Relaxed structures from a DFT study of these cases:
- HfCl4 adsorbed on a full inhibitor layer of aniline (bound by aniline → C6H6N* + ½ H2; 4.5 per nm²) on bare TiN(100)
- the reaction HfCl4 → HfCl3* + Cl* at a full inhibitor layer of aniline (bound by aniline → C6H6N* + ½ H2; 4.5 per nm²) on bare TiN(100)
- the reaction [C6H6N]* + HfCl4 → Cl* + [C6H6N]HfCl3 at a full inhibitor layer of aniline (bound by aniline → C6H6N* + ½ H2; 4.5 per nm²) on bare TiN(100)
- HfCl4 adsorbed on a full inhibitor layer of aniline (bound by aniline → C6H6N* + ½ H2; 4.5 per nm²), less one molecule per cell, on bare TiN(100)
- the reaction HfCl4 → HfCl3* + Cl* at a full inhibitor layer of aniline (bound by aniline → C6H6N* + ½ H2; 4.5 per nm²), less one molecule per cell, on bare TiN(100)
- the reaction [C6H5N]H* + HfCl4 → [C6H5N]HfCl3* + HCl at a full inhibitor layer of aniline (bound by aniline → C6H6N* + ½ H2; 4.5 per nm²), less one molecule per cell, on bare TiN(100)

They can include metastable forms and reference structures, such as a clean host or a free molecule. Learned potentials proposed many of the starting structures, and made any amorphous part.

A slab (C48Cl4H48HfN88Ti80), relaxed in r2SCAN+rVV10 with the first 80 atoms held:
269
Lattice="13.3585 0 0 0 13.3585 0 0 0 30" pbc="T T F"
N 0 0 6
N 6.679 0 6
Ti 4.676 0.668 6
Ti 11.355 0.668 6
N 2.672 1.336 6
N 9.351 1.336 6
Ti 0.668 2.004 6
Ti 7.347 2.004 6
N 5.343 2.672 6
N 12.023 2.672 6
Ti 3.34 3.34 6
Ti 10.019 3.34 6
N 1.336 4.008 6
N 8.015 4.008 6
Ti 6.011 4.676 6
Ti 12.691 4.676 6
N 4.008 5.343 6
N 10.687 5.343 6
Ti 2.004 6.011 6
Ti 8.683 6.011 6
N 0 6.679 6
N 6.679 6.679 6
Ti 4.676 7.347 6
Ti 11.355 7.347 6
N 2.672 8.015 6
N 9.351 8.015 6
Ti 0.668 8.683 6
Ti 7.347 8.683 6
N 5.343 9.351 6
N 12.023 9.351 6
Ti 3.34 10.019 6
Ti 10.019 10.019 6
N 1.336 10.687 6
N 8.015 10.687 6
Ti 6.011 11.355 6
Ti 12.691 11.355 6
N 4.008 12.023 6
N 10.687 12.023 6
Ti 2.004 12.691 6
Ti 8.683 12.691 6
Ti 0 0 8.112
Ti 6.679 0 8.112
N 4.676 0.668 8.112
N 11.355 0.668 8.112
Ti 2.672 1.336 8.112
Ti 9.351 1.336 8.112
N 0.668 2.004 8.112
N 7.347 2.004 8.112
Ti 5.343 2.672 8.112
Ti 12.023 2.672 8.112
N 3.34 3.34 8.112
N 10.019 3.34 8.112
Ti 1.336 4.008 8.112
Ti 8.015 4.008 8.112
N 6.011 4.676 8.112
N 12.691 4.676 8.112
Ti 4.008 5.343 8.112
Ti 10.687 5.343 8.112
N 2.004 6.011 8.112
N 8.683 6.011 8.112
Ti 0 6.679 8.112
Ti 6.679 6.679 8.112
N 4.676 7.347 8.112
N 11.355 7.347 8.112
Ti 2.672 8.015 8.112
Ti 9.351 8.015 8.112
N 0.668 8.683 8.112
N 7.347 8.683 8.112
Ti 5.343 9.351 8.112
Ti 12.023 9.351 8.112
N 3.34 10.019 8.112
N 10.019 10.019 8.112
Ti 1.336 10.687 8.112
Ti 8.015 10.687 8.112
N 6.011 11.355 8.112
N 12.691 11.355 8.112
Ti 4.008 12.023 8.112
Ti 10.687 12.023 8.112
N 2.004 12.691 8.112
N 8.683 12.691 8.112
N -0.001 0.001 10.237
Ti 4.695 0.617 10.225
Ti 11.373 0.645 10.213
N 2.684 1.338 10.243
N 9.351 1.327 10.237
Ti 0.667 1.993 10.227
Ti 7.345 2 10.217
N 5.337 2.67 10.247
N 12.015 2.677 10.232
Ti 3.323 3.37 10.233
Ti 9.984 3.357 10.218
N 1.339 4.004 10.25
N 8.018 4.002 10.246
Ti 6.052 4.695 10.23
Ti 12.733 4.692 10.222
N 4.017 5.339 10.248
N 10.687 5.351 10.241
Ti 8.643 6.005 10.214
Ti 4.695 7.309 10.236
Ti 11.375 7.363 10.237
N 9.358 8.016 10.248
Ti 0.656 8.65 10.223
Ti 7.351 8.693 10.219
N 5.344 9.354 10.246
Ti 3.349 10.037 10.227
Ti 10.008 10.039 10.237
N 1.334 10.68 10.231
Ti 6.015 11.386 10.242
Ti 12.691 11.361 10.216
N 10.674 12.025 10.24
Ti 1.999 12.699 10.211
Ti 8.634 12.672 10.237
N 6.675 0.004 10.265
N 0.005 6.676 10.257
N 6.683 6.687 10.253
N 2.681 8.013 10.254
N 12.018 9.358 10.267
N 8.008 10.686 10.264
N 4.006 12.022 10.267
Ti 2.008 6.011 10.389
Ti 2.671 1.327 12.233
Ti 9.339 1.348 12.219
Ti 5.356 2.662 12.223
Ti 12.022 2.664 12.206
Ti 10.675 5.339 12.223
Ti 9.373 8.038 12.244
Ti 5.343 9.343 12.228
Ti 1.323 10.695 12.217
N 11.345 0.689 12.296
N 0.66 1.983 12.327
N 7.348 2.005 12.279
N 3.348 3.309 12.324
N 10.024 3.34 12.334
N 6.058 4.649 12.301
N 12.661 4.665 12.332
Ti 4.086 5.323 12.326
N 8.71 6.015 12.301
Ti 2.673 8.048 12.33
N 0.675 8.688 12.279
N 7.352 8.686 12.252
N 3.349 10.018 12.281
N 12.686 11.381 12.268
Ti 10.689 12.014 12.262
N 1.983 12.702 12.268
N 8.689 12.699 12.331
N 4.673 0.679 12.362
Ti 1.327 3.962 12.378
Ti 13.292 6.673 12.411
N 4.724 7.353 12.355
N 11.331 7.353 12.363
Ti 12.045 9.371 12.421
N 10.004 10.033 12.36
N 5.966 11.36 12.358
Ti 13.336 0.01 12.527
N 2.031 5.997 12.546
Ti 7.996 10.667 12.538
Ti 6.659 0.046 12.564
Ti 8.034 3.975 12.556
Ti 6.738 6.721 12.572
Ti 3.977 11.991 12.623
H 10.639 13.062 14.162
H 2.348 12.215 14.323
N 6.872 0.147 14.517
H 10.262 2.33 14.51
N 8.016 3.854 14.515
N 7.162 6.756 14.484
N 7.629 10.515 14.474
N 3.315 11.944 14.495
N 13.293 13.286 14.485
H 2.998 2.195 14.604
N 1.018 4.007 14.558
H 0.037 4.278 14.624
H 8.049 6.273 14.607
N 0.033 6.775 14.57
H 0.174 7.794 14.595
H 9.837 9.016 14.564
H 5.281 2.306 14.708
Cl 12.42 9.658 14.729
H 6.74 10.95 14.711
H 7.565 12.794 14.745
H 7.18 4.341 14.839
Cl 4.354 5.04 14.757
H 11.262 5.065 14.817
Hf 2.039 5.925 14.768
Cl 2.614 8.358 14.782
H 0.755 0.299 14.962
H 5.089 8.321 14.969
C 11.025 12.628 15.081
C 2.301 2.109 15.436
C 12.377 12.817 15.405
C 9.81 2.49 15.485
C 1.24 3.004 15.536
C 9.312 9.111 15.509
C 8.635 3.254 15.595
C 8.154 9.883 15.584
C 6.478 0.791 15.669
C 5.617 1.896 15.66
C 11.548 5.596 15.727
C 12.593 6.512 15.716
C 6.645 7.067 15.724
H 9.078 12.122 15.748
H 1.285 10.881 15.825
C 3.355 11.48 15.805
C 5.509 7.868 15.859
C 10.112 12.212 16.033
H 5.391 11.997 16.124
H 3.404 0.545 16.389
C 2.185 11 16.419
C 2.564 1.215 16.47
H 11.365 1.436 16.503
C 10.446 1.993 16.615
H 10.802 8.034 16.554
C 4.506 11.583 16.583
C 0.423 2.958 16.672
C 9.884 8.584 16.65
C 12.756 12.552 16.731
C 5.162 2.467 16.839
H 4.494 3.318 16.801
H 12.96 3.659 16.764
H 8.157 5.999 16.812
C 7.569 10.057 16.85
C 6.9 0.319 16.931
C 8.112 3.435 16.889
H 10.081 4.6 16.913
C 10.887 5.309 16.916
C 7.222 6.54 16.888
C 12.922 7.167 16.914
H 0.358 7.902 16.902
H 6.643 10.604 16.921
H 7.198 4 17.001
H 0.427 12.7 17.011
H 7.588 12.842 16.978
Cl 2.279 5.722 17.145
C 4.903 8.043 17.088
H 4.004 8.638 17.16
C 10.501 11.952 17.336
C 1.787 1.214 17.617
C 0.703 2.082 17.704
C 11.839 12.125 17.673
C 2.167 10.682 17.766
C 9.925 2.205 17.884
C 9.322 8.795 17.901
C 4.478 11.287 17.939
C 8.74 2.921 18.007
C 8.145 9.529 17.99
C 6.414 0.867 18.102
C 5.531 1.94 18.07
C 11.262 5.912 18.106
C 6.613 6.714 18.119
C 12.283 6.854 18.099
H 9.777 11.627 18.069
C 5.438 7.451 18.227
H 1.245 10.321 18.21
H 2.021 0.528 18.423
C 3.311 10.839 18.545
H 5.377 11.422 18.53
H 0.07 2.084 18.584
H 12.173 11.937 18.689
H 10.431 1.805 18.754
H 9.787 8.378 18.786
H 7.66 9.682 18.948
H 5.147 2.377 18.984
H 8.295 3.086 18.982
H 10.745 5.656 19.023
H 7.071 6.282 19.003
H 12.584 7.352 19.013
H 6.742 0.458 19.052
H 4.948 7.574 19.185
H 3.295 10.608 19.603

A slab (C48Cl4H48HfN88Ti80), relaxed in r2SCAN+rVV10 with the first 80 atoms held:
269
Lattice="13.3585 0 0 0 13.3585 0 0 0 30" pbc="T T F"
N 0 0 6
N 6.679 0 6
Ti 4.676 0.668 6
Ti 11.355 0.668 6
N 2.672 1.336 6
N 9.351 1.336 6
Ti 0.668 2.004 6
Ti 7.347 2.004 6
N 5.343 2.672 6
N 12.023 2.672 6
Ti 3.34 3.34 6
Ti 10.019 3.34 6
N 1.336 4.008 6
N 8.015 4.008 6
Ti 6.011 4.676 6
Ti 12.691 4.676 6
N 4.008 5.343 6
N 10.687 5.343 6
Ti 2.004 6.011 6
Ti 8.683 6.011 6
N 0 6.679 6
N 6.679 6.679 6
Ti 4.676 7.347 6
Ti 11.355 7.347 6
N 2.672 8.015 6
N 9.351 8.015 6
Ti 0.668 8.683 6
Ti 7.347 8.683 6
N 5.343 9.351 6
N 12.023 9.351 6
Ti 3.34 10.019 6
Ti 10.019 10.019 6
N 1.336 10.687 6
N 8.015 10.687 6
Ti 6.011 11.355 6
Ti 12.691 11.355 6
N 4.008 12.023 6
N 10.687 12.023 6
Ti 2.004 12.691 6
Ti 8.683 12.691 6
Ti 0 0 8.112
Ti 6.679 0 8.112
N 4.676 0.668 8.112
N 11.355 0.668 8.112
Ti 2.672 1.336 8.112
Ti 9.351 1.336 8.112
N 0.668 2.004 8.112
N 7.347 2.004 8.112
Ti 5.343 2.672 8.112
Ti 12.023 2.672 8.112
N 3.34 3.34 8.112
N 10.019 3.34 8.112
Ti 1.336 4.008 8.112
Ti 8.015 4.008 8.112
N 6.011 4.676 8.112
N 12.691 4.676 8.112
Ti 4.008 5.343 8.112
Ti 10.687 5.343 8.112
N 2.004 6.011 8.112
N 8.683 6.011 8.112
Ti 0 6.679 8.112
Ti 6.679 6.679 8.112
N 4.676 7.347 8.112
N 11.355 7.347 8.112
Ti 2.672 8.015 8.112
Ti 9.351 8.015 8.112
N 0.668 8.683 8.112
N 7.347 8.683 8.112
Ti 5.343 9.351 8.112
Ti 12.023 9.351 8.112
N 3.34 10.019 8.112
N 10.019 10.019 8.112
Ti 1.336 10.687 8.112
Ti 8.015 10.687 8.112
N 6.011 11.355 8.112
N 12.691 11.355 8.112
Ti 4.008 12.023 8.112
Ti 10.687 12.023 8.112
N 2.004 12.691 8.112
N 8.683 12.691 8.112
Ti 4.71 0.643 10.226
Ti 11.376 0.646 10.212
N 2.684 1.333 10.237
N 9.353 1.326 10.244
Ti 0.673 2.007 10.215
Ti 7.346 2.011 10.228
N 5.335 2.676 10.243
N 12.015 2.676 10.236
Ti 3.313 3.357 10.225
Ti 9.988 3.35 10.219
N 8.017 4.003 10.247
Ti 6.051 4.684 10.222
Ti 12.737 4.688 10.224
N 10.688 5.345 10.248
Ti 1.971 6.004 10.229
Ti 8.644 6.004 10.217
Ti 4.696 7.336 10.232
Ti 11.383 7.347 10.237
N 2.674 8.012 10.248
N 9.356 8.009 10.238
Ti 0.651 8.659 10.248
Ti 7.344 8.702 10.239
N 5.344 9.354 10.244
Ti 3.347 10.031 10.201
Ti 10.019 10.023 10.229
Ti 6.041 11.362 10.239
Ti 12.697 11.356 10.242
N 10.677 12.022 10.243
Ti 1.973 12.699 10.23
Ti 8.635 12.673 10.24
N 6.679 0.006 10.261
N 13.356 0.002 10.257
N 1.342 4.004 10.254
N 4.007 5.346 10.25
N -0.001 6.677 10.262
N 6.679 6.691 10.251
N 12.023 9.353 10.269
N 1.333 10.679 10.251
N 8.022 10.681 10.264
N 4.006 12.026 10.25
Ti 2.675 1.32 12.224
Ti 9.35 1.341 12.231
Ti 5.344 2.671 12.228
Ti 12.024 2.661 12.214
Ti 10.671 5.339 12.236
Ti 9.35 8.025 12.228
N 3.333 10.027 12.228
Ti 10.693 12.022 12.24
N 11.314 0.666 12.298
N 0.678 2.004 12.281
N 7.346 2.013 12.329
N 3.36 3.327 12.341
N 10.039 3.322 12.342
N 6.001 4.672 12.306
N 12.685 4.657 12.311
Ti 4.003 5.361 12.258
N 2.023 6.006 12.341
N 8.695 6.023 12.311
N 4.669 7.34 12.315
N 11.332 7.333 12.34
Ti 2.663 8.055 12.261
N 7.358 8.699 12.346
Ti 5.33 9.349 12.288
N 10.045 10.009 12.304
Ti 1.332 10.717 12.267
N 6.022 11.358 12.302
Ti 3.989 12.002 12.282
N 4.657 0.679 12.35
N 0.674 8.673 12.351
Ti 12.054 9.337 12.359
N 12.693 11.371 12.365
N 1.999 12.697 12.355
N 8.689 12.692 12.367
Ti 6.645 0.022 12.542
Ti 13.33 0.013 12.486
Ti 1.369 3.953 12.549
Ti 8.041 3.994 12.527
Ti 13.343 6.619 12.521
Ti 6.669 6.67 12.459
Ti 8.052 10.677 12.535
N 13.134 0.533 14.428
N 8.06 4.182 14.446
H 4.774 4.823 14.406
H 9.608 8.339 14.382
N 1.322 3.854 14.492
H 11.643 4.352 14.477
N 13.254 6.532 14.489
N 6.674 6.728 14.455
N 8.279 10.682 14.531
N 6.522 13.345 14.503
H 0.283 1.387 14.628
H 7.729 5.139 14.62
H 11.653 11.717 14.641
H 2.594 1.468 14.687
H 8.672 1.62 14.692
H 0.929 4.767 14.739
C 4.774 9.367 14.74
H 5.751 2.534 14.819
H 0.409 7.338 14.833
H 7.389 7.355 14.82
C 3.558 8.662 14.832
H 5.727 8.856 14.788
C 4.737 10.754 14.808
H 5.669 11.284 14.801
H 6.935 12.453 14.762
H 3.555 7.579 14.868
C 3.549 11.469 14.913
H 8.418 11.615 14.915
C 2.373 9.343 14.968
Cl 12.16 9.33 15.01
H 1.447 8.809 15.098
C 2.33 10.764 15.108
H 3.585 12.541 15.086
C 4.707 5.538 15.227
C 9.104 8.518 15.329
C 11.742 4.852 15.435
C 5.739 6.467 15.424
C 12.335 0.219 15.48
C 12.543 6.004 15.548
C 8.477 9.753 15.547
N 1.184 11.347 15.508
H 1.255 12.365 15.486
C 11.608 12.372 15.503
C 5.961 0.546 15.632
C 2.197 1.87 15.621
C 8.602 2.162 15.632
C 1.545 3.115 15.631
C 8.254 3.517 15.62
C 5.602 1.899 15.694
H 2.918 4.696 15.982
H 9.833 6.671 16.134
C 3.687 5.42 16.159
C 9.314 7.598 16.35
H 10.629 3.348 16.461
C 12.24 1.051 16.619
H 12.768 1.995 16.619
C 11.185 4.268 16.565
C 5.747 7.175 16.643
H 10.334 11.058 16.629
C 10.889 11.988 16.64
H 2.893 0.198 16.769
H 8.889 0.408 16.799
C 2.381 1.152 16.79
C 8.693 1.47 16.822
C 12.685 6.565 16.829
H 6.543 7.884 16.823
H 6.046 12.085 16.783
C 5.825 13.144 16.812
C 5.239 2.48 16.897
H 5.029 3.54 16.932
C 1.158 3.624 16.889
C 8.063 4.167 16.855
H 0.69 4.598 16.933
H 7.79 5.217 16.861
H 13.309 7.438 16.948
C 8.11 10.037 16.879
Hf 13.196 10.605 17.076
H 7.678 11.006 17.104
C 3.667 6.174 17.321
C 4.729 7.04 17.568
C 8.91 7.891 17.643
C 11.534 0.663 17.734
C 11.349 4.833 17.824
Cl 1.528 9.108 17.797
C 10.878 12.79 17.776
C 12.092 6.001 17.943
C 8.33 9.13 17.902
C 5.443 0.368 18.008
C 1.986 1.672 18.016
C 8.509 2.118 18.039
C 8.196 3.475 18.043
H 2.849 6.072 18.024
C 5.172 1.729 18.063
C 1.388 2.923 18.057
H 9.094 7.185 18.442
H 4.752 7.635 18.474
Cl 11.64 9.471 18.502
H 11.517 1.316 18.599
Cl 0.586 12.195 18.624
H 10.899 4.365 18.691
H 10.367 12.454 18.669
H 2.163 1.11 18.922
H 12.229 6.481 18.906
H 8.05 9.396 18.915
H 5.366 13.113 18.898
H 8.576 1.564 18.967
H 4.899 2.201 18.998
H 1.084 3.359 19.002
H 8.032 3.991 18.982

A slab (C42ClH42N87Ti80), relaxed in r2SCAN+rVV10 with the first 80 atoms held:
252
Lattice="13.3585 0 0 0 13.3585 0 0 0 30" pbc="T T F"
N 0 0 6
N 6.679 0 6
Ti 4.676 0.668 6
Ti 11.355 0.668 6
N 2.672 1.336 6
N 9.351 1.336 6
Ti 0.668 2.004 6
Ti 7.347 2.004 6
N 5.343 2.672 6
N 12.023 2.672 6
Ti 3.34 3.34 6
Ti 10.019 3.34 6
N 1.336 4.008 6
N 8.015 4.008 6
Ti 6.011 4.676 6
Ti 12.691 4.676 6
N 4.008 5.343 6
N 10.687 5.343 6
Ti 2.004 6.011 6
Ti 8.683 6.011 6
N 0 6.679 6
N 6.679 6.679 6
Ti 4.676 7.347 6
Ti 11.355 7.347 6
N 2.672 8.015 6
N 9.351 8.015 6
Ti 0.668 8.683 6
Ti 7.347 8.683 6
N 5.343 9.351 6
N 12.023 9.351 6
Ti 3.34 10.019 6
Ti 10.019 10.019 6
N 1.336 10.687 6
N 8.015 10.687 6
Ti 6.011 11.355 6
Ti 12.691 11.355 6
N 4.008 12.023 6
N 10.687 12.023 6
Ti 2.004 12.691 6
Ti 8.683 12.691 6
Ti 0 0 8.112
Ti 6.679 0 8.112
N 4.676 0.668 8.112
N 11.355 0.668 8.112
Ti 2.672 1.336 8.112
Ti 9.351 1.336 8.112
N 0.668 2.004 8.112
N 7.347 2.004 8.112
Ti 5.343 2.672 8.112
Ti 12.023 2.672 8.112
N 3.34 3.34 8.112
N 10.019 3.34 8.112
Ti 1.336 4.008 8.112
Ti 8.015 4.008 8.112
N 6.011 4.676 8.112
N 12.691 4.676 8.112
Ti 4.008 5.343 8.112
Ti 10.687 5.343 8.112
N 2.004 6.011 8.112
N 8.683 6.011 8.112
Ti 0 6.679 8.112
Ti 6.679 6.679 8.112
N 4.676 7.347 8.112
N 11.355 7.347 8.112
Ti 2.672 8.015 8.112
Ti 9.351 8.015 8.112
N 0.668 8.683 8.112
N 7.347 8.683 8.112
Ti 5.343 9.351 8.112
Ti 12.023 9.351 8.112
N 3.34 10.019 8.112
N 10.019 10.019 8.112
Ti 1.336 10.687 8.112
Ti 8.015 10.687 8.112
N 6.011 11.355 8.112
N 12.691 11.355 8.112
Ti 4.008 12.023 8.112
Ti 10.687 12.023 8.112
N 2.004 12.691 8.112
N 8.683 12.691 8.112
Ti 4.71 0.654 10.214
Ti 11.385 0.654 10.218
N 2.68 1.336 10.23
N 9.354 1.327 10.249
Ti 0.667 2.006 10.222
Ti 7.346 2.003 10.238
N 5.335 2.677 10.244
N 12.013 2.681 10.242
Ti 9.982 3.35 10.227
Ti 3.31 3.353 10.222
Ti 6.054 4.673 10.223
Ti 12.734 4.686 10.23
N 4.01 5.343 10.249
N 10.688 5.346 10.249
Ti 1.972 6.009 10.224
Ti 8.646 6.004 10.225
Ti 4.702 7.336 10.22
Ti 11.381 7.352 10.23
N 9.356 8.009 10.243
Ti 0.644 8.657 10.228
Ti 7.346 8.702 10.242
N 5.344 9.355 10.246
Ti 3.345 10.016 10.237
Ti 10.022 10.019 10.226
N 1.336 10.681 10.242
Ti 6.049 11.357 10.232
Ti 12.697 11.363 10.227
N 4.005 12.022 10.246
N 10.677 12.026 10.244
Ti 1.961 12.712 10.218
Ti 8.637 12.677 10.233
N 6.678 0.003 10.262
N 13.355 0.005 10.252
N 1.339 4.004 10.253
N 8.016 4.001 10.254
N 6.681 6.688 10.251
N 13.355 6.675 10.256
N 2.672 8.012 10.25
N 12.023 9.357 10.265
N 8.025 10.681 10.263
Ti 2.662 1.324 12.219
Ti 9.342 1.339 12.24
Ti 5.339 2.666 12.236
Ti 12.027 2.668 12.226
Ti 10.665 5.343 12.235
Ti 4.01 5.362 12.248
Ti 9.351 8.032 12.246
Ti 1.336 10.712 12.236
Ti 4 12.019 12.226
Ti 10.695 12.028 12.237
N 4.646 0.68 12.311
N 11.322 0.67 12.313
N 0.672 2.005 12.305
N 3.362 3.328 12.326
N 5.998 4.671 12.332
N 12.686 4.663 12.335
N 2.021 6.004 12.312
N 8.688 6.026 12.331
N 11.334 7.342 12.326
N 4.664 7.351 12.273
Ti 2.662 8.037 12.267
N 0.689 8.673 12.313
N 7.36 8.696 12.328
Ti 5.331 9.341 12.279
N 10.049 10.017 12.301
N 6.003 11.34 12.329
N 12.698 11.391 12.312
N 8.689 12.693 12.346
N 7.341 1.99 12.352
N 10.032 3.329 12.355
Ti 6.692 6.649 12.424
Ti 12.051 9.342 12.416
N 3.33 10.031 12.353
N 2.008 12.693 12.363
Ti 1.39 3.982 12.534
Ti 13.343 6.622 12.512
Ti 8.056 10.681 12.529
Ti 6.64 13.351 12.524
Ti 13.319 0.014 12.57
Ti 8.034 3.995 12.553
H 9.891 8.526 14.32
N 13.16 0.342 14.489
H 2.732 1.551 14.46
N 1.499 3.964 14.488
N 8.045 4.178 14.478
N 13.274 6.649 14.47
N 6.638 6.79 14.493
N 8.242 10.653 14.514
N 6.341 13.148 14.477
H 6.034 2.449 14.572
H 8.946 1.669 14.681
H 11.921 4.344 14.656
H 7.583 5.074 14.695
H 7.393 7.434 14.727
H 0.21 7.602 14.689
H 11.294 11.782 14.664
H 6.327 12.161 14.716
H 0.489 1.045 14.757
H 1.067 4.832 14.798
Cl 12.357 9.519 14.752
C 5.44 7.316 14.898
H 8.066 11.557 14.946
C 5.245 8.719 15.029
H 6.112 9.373 15.013
H 4.459 5.401 15.071
C 4.317 6.482 15.063
C 3.051 7.027 15.225
C 2.851 8.41 15.244
C 9.267 8.547 15.211
C 3.973 9.244 15.204
H 2.2 6.37 15.338
H 3.846 10.32 15.296
C 2.404 1.908 15.436
H 1.863 8.829 15.401
C 5.801 1.928 15.499
C 8.501 9.698 15.476
C 12.401 0.022 15.593
C 5.972 0.538 15.57
C 8.901 2.221 15.62
C 1.84 3.19 15.569
C 8.439 3.545 15.624
C 12.038 4.875 15.595
C 12.718 6.107 15.607
C 11.46 12.344 15.578
H 10.097 6.711 15.944
C 9.482 7.572 16.179
H 3.017 0.089 16.37
C 2.602 1.077 16.524
H 5.413 3.749 16.548
C 5.512 2.672 16.631
H 11.084 3.343 16.738
H 10.241 11.018 16.723
H 9.489 0.525 16.766
C 12.605 0.696 16.814
C 9.172 1.557 16.801
H 13.26 1.556 16.834
C 11.576 4.306 16.771
C 12.871 6.759 16.848
C 7.998 9.834 16.786
C 10.888 11.884 16.754
C 5.798 13.285 16.829
C 1.595 3.636 16.886
C 8.307 4.189 16.87
H 7.942 5.21 16.883
H 0.01 7.723 16.875
H 5.895 12.206 16.902
H 1.183 4.628 17.035
H 7.437 10.729 17.034
C 8.944 7.715 17.45
C 8.214 8.864 17.748
C 2.303 1.519 17.806
C 5.396 2.06 17.871
C 12.014 0.249 17.981
C 5.539 0.679 17.959
C 9.024 2.202 18.025
C 1.826 2.815 17.976
C 8.593 3.525 18.047
C 11.747 4.956 17.989
C 12.387 6.192 18.015
C 11.178 12.494 17.97
H 9.122 6.956 18.202
H 2.457 0.868 18.657
H 7.809 9.006 18.743
H 5.19 2.651 18.754
H 5.439 0.183 18.918
H 12.218 0.774 18.908
H 9.234 1.669 18.945
H 11.378 4.504 18.901
H 10.742 12.116 18.887
H 1.607 3.189 18.97
H 8.465 4.04 18.994
H 12.516 6.721 18.952
